Relaxed structures: R-3m KErS2(10-14) on P21 Te2O5(001)

3 cells of KErS2(10-14) on 4 of Te2O5(001), with [12-3-1] along [010]; the film is strained by +0.3% and −2.3% in the plane and +0.6% along its normal. The learned potential PET-MAD placed the film on the substrate, for up to three pairs of terminations. DFT then relaxed up to 6 Å on each side of the interface, with the rest of the substrate held and the rest of the film rigid, and the same atoms of each slab alone.

The interface (21 Er, 21 K, 120 O, 42 S and 48 Te atoms), relaxed in r2SCAN+rVV10:
252
Lattice="-9.3615 0 0 -4.6808 -10.7413 0 0 0 57.6" pbc="T T F"
O -12.28 -9.901 7.187
O -7.599 -9.901 7.187
O -7.599 -4.53 7.187
O -2.918 -4.53 7.187
Te -9.09 -9.444 8.073
Te -4.409 -9.444 8.073
Te -9.09 -4.074 8.073
Te -4.409 -4.074 8.073
O -8.411 -8.06 9.301
O -3.73 -8.06 9.301
O -8.411 -2.689 9.301
O -3.73 -2.689 9.301
O -8.939 -5.444 9.455
O -4.258 -5.444 9.455
O -8.939 -0.074 9.455
O -4.258 -0.074 9.455
O -11.043 -9.504 10.272
O -6.363 -9.504 10.272
O -10.973 -6.833 10.309
O -6.292 -6.833 10.309
O -11.043 -4.134 10.272
O -6.363 -4.134 10.272
O -6.292 -1.463 10.309
O -1.611 -1.463 10.309
Te -12.213 -8.118 10.985
Te -7.532 -8.118 10.985
Te -7.532 -2.747 10.985
Te -2.852 -2.747 10.985
Te -9.89 -5.458 11.133
Te -5.209 -5.458 11.133
Te -5.209 -0.087 11.133
Te -0.529 -0.087 11.133
O -13.367 -9.445 11.829
O -8.686 -9.445 11.829
O -8.628 -6.758 11.804
O -3.947 -6.758 11.804
O -8.686 -4.075 11.829
O -4.005 -4.075 11.829
O -8.628 -1.387 11.804
O -3.948 -1.387 11.804
O -11.248 -8.2 12.645
O -6.567 -8.2 12.645
O -6.567 -2.83 12.645
O -1.886 -2.83 12.645
O -10.717 -5.502 12.826
O -6.036 -5.502 12.826
O -6.036 -0.131 12.826
O -1.356 -0.131 12.826
Te -11.693 -9.491 14.006
Te -7.012 -9.491 14.006
Te -7.012 -4.121 14.006
Te -2.331 -4.121 14.006
O -10.05 -9.176 14.842
O -5.369 -9.176 14.842
O -10.05 -3.805 14.842
O -5.369 -3.805 14.842
O -12.39 -7.771 14.939
O -7.709 -7.771 14.939
O -7.709 -2.4 14.939
O -3.029 -2.4 14.939
Te -9.352 -7.455 15.775
Te -4.672 -7.455 15.775
Te -9.352 -2.085 15.775
Te -4.672 -2.085 15.775
O -8.377 -6.074 16.955
O -3.696 -6.074 16.955
O -8.377 -0.704 16.955
O -3.696 -0.704 16.955
O -8.923 -8.729 17.138
O -4.242 -8.729 17.138
O -8.923 -3.358 17.138
O -4.242 -3.358 17.138
O -10.978 -7.445 17.939
O -6.297 -7.445 17.939
O -6.297 -2.075 17.939
O -1.616 -2.075 17.939
O -10.992 -10.124 17.977
O -6.311 -10.124 17.977
O -10.992 -4.754 17.977
O -6.311 -4.754 17.977
Te -7.526 -6.081 18.608
Te -2.845 -6.081 18.608
Te -7.526 -0.71 18.608
Te -2.845 -0.71 18.608
Te -9.866 -8.797 18.8
Te -5.186 -8.797 18.8
Te -9.866 -3.427 18.8
Te -5.186 -3.427 18.8
O -13.332 -10.124 19.431
O -8.651 -10.124 19.431
O -8.651 -4.754 19.431
O -3.97 -4.754 19.431
O -8.637 -7.433 19.469
O -3.957 -7.433 19.469
O -8.637 -2.063 19.469
O -3.957 -2.063 19.469
O -11.264 -6.15 20.27
O -6.583 -6.15 20.27
O -6.583 -0.779 20.27
O -1.902 -0.779 20.27
O -10.717 -8.804 20.453
O -6.036 -8.804 20.453
O -10.717 -3.433 20.453
O -6.036 -3.433 20.453
Te -11.693 -7.423 21.633
Te -7.012 -7.423 21.633
Te -7.012 -2.052 21.633
Te -2.331 -2.052 21.633
O -10.05 -7.108 22.469
O -5.369 -7.108 22.469
O -10.05 -1.737 22.469
O -5.369 -1.737 22.469
O -7.709 -5.702 22.566
O -3.029 -5.702 22.566
O -7.709 -0.332 22.566
O -3.029 -0.332 22.566
Te -9.352 -5.387 23.402
Te -4.672 -5.387 23.402
Te -9.352 -0.016 23.402
Te -4.672 -0.016 23.402
O -8.402 -9.406 24.617
O -8.368 -4.024 24.607
O -13.102 -9.443 24.667
O -8.968 -6.7 24.733
O -4.273 -6.698 24.745
O -3.748 -4.029 24.653
O -8.956 -1.341 24.746
O -4.303 -1.307 24.79
O -11.001 -8.206 25.574
O -6.29 -8.184 25.585
O -11.129 -5.496 25.585
O -6.423 -5.502 25.616
O -1.707 -0.121 25.604
O -1.593 -2.831 25.685
O -6.403 -0.134 25.654
O -6.264 -2.812 25.757
Te -12.249 -9.478 26.346
Te -7.559 -9.449 26.287
Te -7.583 -4.079 26.303
Te -2.901 -4.081 26.327
Te -9.952 -6.824 26.366
Te -5.224 -6.813 26.395
Te -9.871 -1.415 26.419
Te -5.197 -1.39 26.5
O -8.622 -8.022 27.046
O -8.859 -5.368 27.034
O -8.709 -10.733 27.14
O -3.954 -8.05 27.091
O -4.125 -5.39 27.116
O -8.628 -2.68 27.094
O -3.935 -2.673 27.125
O -8.753 -0.024 27.155
O -6.631 -9.452 27.965
O -11.274 -9.428 27.976
O -10.8 -6.889 28.028
O -6.062 -6.91 28.083
O -6.837 -4.27 28.067
O -2.081 -4.208 28.079
O -1.391 -1.486 28.092
O -5.955 -1.35 28.245
Te -7.375 -5.866 29.076
Te -11.824 -5.737 29.25
Te -1.915 -0.076 29.34
Te -11.013 -10.582 29.557
O -9.361 -9.854 29.947
O -5.011 -10.236 29.966
O -10.312 -5.456 30.238
O -6.222 -5.536 30.402
K -5.337 -7.784 31.568
S -11.695 -8.424 31.743
S -3.723 -4.854 31.907
S -5.543 -1.33 32.015
K -8.607 -0.504 32.215
Er -9.289 -9.497 32.252
Er -10.666 -5.866 32.382
K -6.893 -4.118 32.357
S -6.877 -10.6 32.536
S -8.28 -7.035 32.547
S -9.92 -3.271 32.605
Er -3.089 -2.391 32.562
S -9.361 -9.535 35.024
K -12.329 -8.752 35.107
S -10.861 -5.942 35.087
S -3.131 -2.394 35.139
Er -8.384 -7.002 35.25
K -4.507 -5.264 35.159
K -6.114 -1.579 35.231
Er -6.864 -10.529 35.275
Er -9.929 -3.392 35.282
S -5.915 -8.029 35.45
S -7.462 -4.431 35.466
S -9.063 -0.823 35.456
S -6.894 -10.601 37.976
S -8.454 -7.021 37.976
S -10.014 -3.441 37.976
K -9.85 -9.787 38.182
Er -5.948 -7.998 38.182
K -11.41 -6.207 38.182
Er -7.508 -4.418 38.182
K -3.609 -2.626 38.182
Er -9.069 -0.837 38.182
S -12.804 -8.972 38.39
S -5.003 -5.392 38.39
S -6.563 -1.811 38.39
S -6.003 -8.044 40.906
S -7.563 -4.464 40.906
S -9.123 -0.883 40.906
Er -12.858 -9.021 41.112
K -8.958 -7.23 41.112
Er -5.057 -5.441 41.112
K -10.518 -3.649 41.112
Er -6.617 -1.86 41.112
K -2.717 -0.069 41.112
S -10.352 -9.995 41.32
S -11.912 -6.415 41.32
S -4.111 -2.834 41.32
S -12.912 -9.067 43.835
S -5.111 -5.487 43.835
S -6.671 -1.906 43.835
Er -10.406 -10.044 44.042
K -6.506 -8.253 44.042
Er -11.966 -6.464 44.042
K -8.067 -4.673 44.042
Er -4.165 -2.883 44.042
K -9.627 -1.092 44.042
S -9.461 -7.438 44.25
S -11.021 -3.857 44.25
S -3.22 -0.277 44.25
S -10.424 -10.031 46.831
S -11.985 -6.451 46.831
S -4.183 -2.87 46.831
K -13.348 -9.245 47.022
Er -9.5 -7.481 47.021
K -5.546 -5.664 47.022
Er -11.06 -3.901 47.021
K -7.106 -2.084 47.022
Er -3.259 -0.32 47.021
S -6.959 -8.485 47.098
S -8.52 -4.904 47.098
S -0.718 -1.324 47.098
Er -6.865 -8.437 49.75
Er -8.426 -4.856 49.75
Er -0.624 -1.276 49.75
S -9.404 -7.432 49.781
S -10.964 -3.852 49.781
S -3.163 -0.272 49.781
K -10.843 -10.268 50.147
S -4.479 -9.515 50.149
K -3.041 -6.687 50.147
S -6.039 -5.935 50.149
K -4.602 -3.107 50.147
S -7.599 -2.354 50.149

The strained slab of R-3m KErS2(10-14) alone (21 Er, 21 K and 42 S atoms), relaxed in r2SCAN+rVV10:
84
Lattice="-9.3615 0 0 -4.6808 -10.7413 0 0 0 32" pbc="T T F"
S -11.817 -8.486 7.033
K -5.49 -7.756 7.014
S -4.016 -4.905 7.033
K -7.051 -4.175 6.997
S -5.576 -1.325 7.032
K -8.611 -0.594 7.009
S -6.942 -10.594 7.41
S -8.502 -7.013 7.41
S -10.062 -3.433 7.41
Er -9.455 -9.577 7.453
Er -11.015 -5.996 7.453
Er -3.214 -2.416 7.453
Er -6.852 -10.547 10.142
S -9.369 -9.531 10.054
K -12.368 -8.784 10.138
Er -8.412 -6.966 10.142
S -10.929 -5.951 10.054
K -4.567 -5.202 10.139
Er -9.972 -3.386 10.142
S -3.128 -2.37 10.054
K -6.128 -1.624 10.137
S -5.953 -8.007 10.328
S -7.513 -4.427 10.328
S -9.074 -0.846 10.328
S -6.919 -10.595 12.875
S -8.479 -7.015 12.875
S -10.039 -3.435 12.875
K -9.874 -9.781 13.081
Er -5.973 -7.992 13.081
K -11.435 -6.201 13.081
Er -7.533 -4.412 13.081
K -3.633 -2.62 13.081
Er -9.094 -0.831 13.081
S -12.829 -8.966 13.289
S -5.027 -5.386 13.289
S -6.588 -1.805 13.289
S -6.027 -8.038 15.804
S -7.588 -4.458 15.804
S -9.148 -0.877 15.804
Er -12.883 -9.015 16.011
K -8.983 -7.224 16.011
Er -5.082 -5.435 16.011
K -10.543 -3.643 16.011
Er -6.642 -1.854 16.011
K -2.742 -0.063 16.011
S -10.377 -9.989 16.219
S -11.937 -6.409 16.219
S -4.136 -2.828 16.219
S -12.937 -9.061 18.734
S -5.136 -5.481 18.734
S -6.696 -1.9 18.734
Er -10.431 -10.038 18.941
K -6.531 -8.247 18.941
Er -11.991 -6.458 18.941
K -8.091 -4.666 18.941
Er -4.19 -2.877 18.941
K -9.652 -1.086 18.941
S -9.485 -7.432 19.149
S -1.684 -3.851 19.149
S -3.244 -0.271 19.149
S -10.449 -10.025 21.73
S -12.009 -6.445 21.73
S -4.208 -2.864 21.73
K -13.372 -9.239 21.921
Er -9.525 -7.475 21.92
K -5.571 -5.658 21.921
Er -1.723 -3.895 21.92
K -7.131 -2.078 21.921
Er -3.284 -0.314 21.92
S -6.984 -8.479 21.997
S -8.544 -4.898 21.997
S -0.743 -1.318 21.997
Er -6.89 -8.431 24.649
Er -8.45 -4.85 24.649
Er -0.649 -1.27 24.649
S -9.429 -7.426 24.68
S -10.989 -3.846 24.68
S -3.188 -0.266 24.68
K -10.867 -10.261 25.046
S -4.503 -9.509 25.048
K -3.066 -6.681 25.046
S -6.064 -5.929 25.048
K -4.626 -3.101 25.046
S -7.624 -2.348 25.048
